Relaxed structures from a DFT study of an O vacancy near the interface of amorphous Al2O3 on amorphous In3GaZn2O8

They can include metastable forms and reference structures, such as a clean host or a free molecule. Learned potentials proposed many of the starting structures, and made any amorphous part.

A reaction's end (Al52Ga10In30O157Zn20), relaxed in HSE06:
269
Lattice="11 0 0 0 11 0 0 0 26.1985" pbc="T T T"
O 7.558 9.442 0.263
O 0.394 10.085 0.252
In 8.271 3.509 0.357
In 2.538 3.688 0.625
O 5.543 7.114 0.581
Zn 6.953 0.206 0.826
Zn 3.58 0.298 0.85
O 9.247 5.162 1.015
In 3.453 7.227 1.022
O 5.991 3.18 1.142
Ga 5.768 5.229 1.05
In 9.422 9.126 1.105
O 1.376 7.737 1.159
O 3.877 5.136 1.391
In 0.09 6.045 1.416
Zn 0.035 2.445 1.631
O 9.17 2.254 1.702
O 3.276 2.039 1.911
Zn 1.54 9.784 1.982
O 1.046 3.988 2.274
O 5.793 0.132 2.382
O 9.454 7.487 2.383
O 0.845 0.833 2.582
O 8.818 10.52 2.572
O 6.521 5.662 2.748
Zn 8.459 5.72 2.717
In 5.323 2.128 2.779
O 3.868 7.246 3.066
In 4.121 9.521 3.341
Zn 4.1 5.168 3.423
Ga 10.309 0.092 3.485
Ga 2.325 1.574 3.488
Zn 8.84 2.699 3.537
O 0.55 6.508 3.594
O 0.24 9.452 3.584
O 7.124 1.941 3.94
O 9.417 4.487 4.013
Ga 10.183 7.749 4.091
O 5.982 8.967 4.103
O 4.708 3.512 4.176
In 7.188 10.676 4.162
O 3.543 0.42 4.276
In 0.628 4.45 4.309
Zn 2.302 7.121 4.262
In 6.381 6.958 4.541
O 10.009 1.475 4.608
O 2.651 5.289 4.836
O 1.74 2.608 4.894
O 8.492 7.176 4.96
O 2.921 8.721 5.173
Zn 1.163 9.491 5.355
In 6.289 2.897 5.609
O 8.774 10.168 5.572
O 6.83 5.01 5.657
O 10.803 8.112 5.866
Zn 4.32 0.509 6.031
O 6.339 0.504 6.003
In 8.926 4.987 6.041
In 3.095 3.895 6.221
O 5.151 6.961 6.242
O 0.075 4.872 6.277
In 9.123 1.045 6.471
Zn 1.136 1.598 6.522
O 4.501 2.405 6.607
O 8.092 2.955 6.737
In 8.847 8.41 6.808
O 1.132 10.66 6.846
Zn 0.346 6.592 7.044
In 3.864 8.287 7.065
Zn 5.834 5.488 7.286
O 10.569 2.028 7.493
O 9.312 6.43 7.614
O 4.297 10.302 7.591
O 2.103 2.827 7.75
O 1.756 7.777 7.835
O 7.152 8.749 7.949
In 6.421 10.766 8.005
O 4.149 4.72 8.066
Ga 0.911 9.48 8.208
O 8.345 0.558 8.391
In 3.989 2.532 8.692
In 7.765 2.779 8.837
O 10.163 9.159 8.789
O 5.943 1.72 8.931
O 6.801 4.832 8.898
In 0.348 3.009 9.1
Zn 8.613 5.602 9.231
O 4.344 8.025 9.177
O 9.416 3.848 9.697
Zn 2.254 7.513 9.781
In 6.527 8.134 9.832
O 1.813 9.652 9.818
In 3.946 10.088 9.84
O 3.278 1.052 9.97
In 4.788 5.219 10.025
In 9.264 0.09 10.172
O 6.054 10.155 10.168
O 10.872 1.314 10.339
Ga 10.124 8.068 10.333
O 1.781 3.779 10.382
O 8.476 7.204 10.393
O 0.5 6.926 10.612
Zn 1.528 0.448 10.655
O 4.581 3.272 10.704
Zn 5.938 1.669 10.929
O 7.959 1.683 10.878
O 3.178 6.331 11.034
O 5.972 6.525 11.114
O 9.822 9.524 11.519
Ga 2.949 2.834 11.563
In 1.386 5.349 11.829
In 9.199 2.979 11.865
O 3.704 9.535 12.012
Zn 7.83 6.426 12.142
O 2.091 1.36 12.3
In 4.449 7.485 12.283
O 10.83 4 12.413
O 7.929 4.557 12.605
O 5.353 1.218 12.695
O 6.191 8.533 12.745
O 2.881 4.158 12.84
Zn 5.513 10.33 12.791
O 10.021 1.428 13.316
Ga 9.903 8.98 13.303
O 8.673 7.601 13.503
Ga 0.84 1.46 13.601
In 2.456 9.453 13.667
O 0.609 8.407 13.753
O 0.852 5.697 13.979
O 3.397 7.529 14.015
Al 10.945 4.231 14.135
Ga 5.9 2.039 14.216
O 5.672 3.883 14.255
Al 7.516 4.22 14.286
Zn 3.845 4.487 14.372
O 7.704 2.421 14.469
In 7.107 8.509 14.606
O 1.362 10.98 14.574
O 0.939 2.909 14.736
O 6.355 10.462 14.69
O 9.425 9.948 14.83
Al 0.735 7.096 14.947
O 9.436 4.504 15.01
In 9.14 1.092 15.215
O 7.274 5.697 15.37
O 3.044 9.375 15.739
O 5.252 1.573 15.941
O 4.049 5.767 15.923
Al 8.971 5.958 15.949
O 10.192 7.258 15.861
Al 3.627 7.627 15.862
O 5.615 7.678 15.968
O 1.909 6.862 16.212
Al 6.154 0.065 16.307
O 3.012 3.526 16.296
Al 9.76 8.968 16.303
Al 1.814 10.534 16.278
Al 5.767 5.855 16.41
Al 1.22 2.65 16.491
O 8.072 8.491 16.628
O 10.385 2.078 16.684
Al 2.381 5.19 16.717
O 7.832 0.417 16.803
O 2.037 1.152 16.905
Al 4.547 2.872 16.965
O 0.28 9.725 16.952
O 0.654 4.307 17.074
O 5.741 4.184 17.241
Al 9.785 3.578 17.43
O 5.496 9.852 17.411
O 8.898 5.158 17.529
Al 6.537 8.28 17.502
O 8.049 2.892 17.862
O 3.839 7.76 17.876
O 6.63 6.412 17.978
Al 7.275 4.467 18.123
O 2.586 10.273 18.235
Al 7.922 1.234 18.362
Al 4.08 9.413 18.353
O 4.21 2.037 18.462
O 2.545 5.314 18.468
Al 2.546 1.147 18.727
Al 0.83 9.631 18.69
O 1.433 2.579 18.861
Al 2.704 6.973 18.969
Al 1.106 4.379 19.102
O 6.475 0.617 19.186
O 10.2 3.504 19.22
O 1.325 8.012 19.182
O 6.815 8.553 19.259
O 10.156 9.106 19.309
O 9.333 0.9 19.386
O 0.039 5.762 19.485
O 0.776 0.211 19.597
Al 10.892 1.864 19.574
Al 7.213 6.825 19.702
O 7.499 4.765 19.882
Al 10.665 7.453 19.937
Al 5.075 1.558 19.972
Al 9.434 5.056 19.993
O 8.923 6.824 20.055
O 4.526 9.384 20.149
Al 6.378 10.011 20.302
Al 9.49 10.376 20.289
O 3.361 0.895 20.409
O 3.434 6.799 20.563
O 1.841 4.333 20.923
O 5.931 6.415 20.885
O 5.907 2.859 20.97
O 7.973 10.224 21.081
O 0.435 1.915 21.314
Al 6.13 4.663 21.328
Al 4.824 7.793 21.3
O 5.569 0.388 21.404
Al 0.945 0.204 21.494
Al 3.789 10.5 21.496
O 0.154 7.445 21.649
O 2.073 9.848 21.58
O 9.816 4.655 21.68
Al 2.944 5.517 21.661
O 10.402 10.428 21.778
O 6.164 8.814 21.971
Al 1.38 3.112 22.105
O 4.358 4.582 22.222
Al 6.485 1.706 22.293
Al 1.698 8.169 22.413
Al 0.118 5.772 22.56
O 3.624 8.294 22.59
O 8.153 2.258 22.701
Al 7.56 9.572 22.664
O 7.178 4.839 22.837
O 1.898 6.327 22.823
O 2.762 2.403 23.011
Al 8.788 4.024 22.971
O 0.661 4.067 23.347
O 3.978 10.915 23.311
O 1.01 0.424 23.477
Al 4.139 3.392 23.517
O 8.976 8.902 23.491
Al 10.451 10 23.468
O 7.047 0.073 23.599
O 5.575 2.366 23.694
O 9.893 5.921 23.843
Al 2.652 0.859 23.906
O 0.75 8.816 23.892
O 5.007 6.446 24.068
Al 6.546 5.755 24.241
Al 4.148 7.915 24.21
Al 8.467 1.399 24.256
Al 5.407 10.798 24.363
Al 9.254 7.392 24.455
O 9.823 0.309 24.606
O 9.334 3.371 24.597
O 7.553 7.102 24.848
O 5.391 9.092 24.817
Al 0.05 3.894 24.965
O 3.995 3.371 25.294
Al 0.532 0.621 25.385
O 2.833 8.063 25.369
O 2.358 0.623 25.588
Al 5.661 2.553 25.605
O 6.59 4.594 25.574
O 7.435 1.764 25.657
Al 1.018 8.443 25.659
O 5.15 0.738 25.846
O 10.26 7.813 25.835
Al 6.535 8.186 25.833
O 0.47 2.36 25.862
O 1.024 4.967 25.986
